Relaxed surfaces of NaMgAs (P4/nmm)

Miller indices refer to the conventional cell with roughly a = 4.4 Å, c = 7.0 Å. A slab's termination, or an adsorbate's site, needn't be the most stable one. Unless it was free, the lattice is the bulk crystal's, which may come from another functional.

A (001) slab (4 As, 4 Mg and 4 Na atoms), relaxed in r2SCAN:
12
Lattice="4.3941 0 0 0 4.3941 0 0 0 27.1509" pbc="T T F"
Na 1.099 1.099 7.538
As 3.296 3.296 8.474
Mg 3.296 1.099 10.034
Mg 1.099 3.296 10.034
As 1.099 1.099 11.557
Na 3.296 3.296 12.629
Na 1.099 1.099 14.522
As 3.296 3.296 15.594
Mg 3.296 1.099 17.117
Mg 1.099 3.296 17.117
As 1.099 1.099 18.677
Na 3.296 3.296 19.613
